Relaxed crystal structures

TiNi (P31m), relaxed in PBEsol:
{"group": "P31m", "cell": {"a": 7.165, "c": 5.295}, "sites": [["Ti", "1a", 0, 0, 0.007], ["Ti", "2b", "1/3", "2/3", 0.0958], ["Ti", "3c", 0.3194, 0, 0.7087], ["Ti", "3c", 0.6576, 0, 0.4061], ["Ni", "1a", 0, 0, 0.4612], ["Ni", "2b", "1/3", "2/3", 0.6346], ["Ni", "3c", 0.3117, 0, 0.1885], ["Ni", "3c", 0.641, 0, 0.9131]]}

TiNi (Pnma), relaxed in r2SCAN:
{"group": "Pnma", "cell": {"a": 5.159, "b": 4.065, "c": 5.095}, "sites": [["Ti", "4c", 0.1595, 0.25, 0.1292], ["Ni", "4c", 0.0608, 0.25, 0.6398]]}

TiNi (Pmma), relaxed in r2SCAN:
{"group": "Pmma", "cell": {"a": 4.101, "b": 2.837, "c": 4.595}, "sites": [["Ti", "2e", 0.25, 0, 0.2753], ["Ni", "2f", 0.25, 0.5, 0.8214]]}

TiNi (R3m), relaxed in r2SCAN:
{"group": "R3m", "cell": {"a": 8.156, "c": 5.607}, "sites": [["Ti", "3a", 0, 0, 0.045], ["Ti", "9b", 0.1499, 0.8501, 0.3862], ["Ni", "3a", 0, 0, 0.6238], ["Ni", "9b", 0.1575, 0.8425, 0.8481]]}

TiNi (Cc), relaxed in r2SCAN:
{"group": "Cc", "cell": {"a": 7.214, "b": 12.48, "c": 10.657, "beta": 90.06}, "sites": [["Ti", "4a", 0, -0.0038, 0], ["Ti", "4a", -0.0021, 0.3351, 0.0528], ["Ti", "4a", 0.0046, 0.6686, 0.0529], ["Ti", "4a", 0.3217, 0.9947, 0.3548], ["Ti", "4a", 0.8367, 0.162, 0.354], ["Ti", "4a", 0.8481, 0.8388, 0.3539], ["Ti", "4a", 0.6621, 0.0006, 0.2068], ["Ti", "4a", 0.6746, 0.3276, 0.2069], ["Ti", "4a", 0.6697, 0.6689, 0.2062], ["Ni", "4a", 0.0016, -0.0004, 0.2276], ["Ni", "4a", 0.0105, 0.3325, 0.3239], ["Ni", "4a", -0.0054, 0.6624, 0.3238], ["Ni", "4a", 0.3109, 0.0032, 0.0932], ["Ni", "4a", 0.8497, 0.1536, 0.0915], ["Ni", "4a", 0.8412, 0.8444, 0.0953], ["Ni", "4a", 0.6411, 0.9987, 0.4612], ["Ni", "4a", 0.6811, 0.3194, 0.4642], ["Ni", "4a", 0.6823, 0.6793, 0.4582]]}
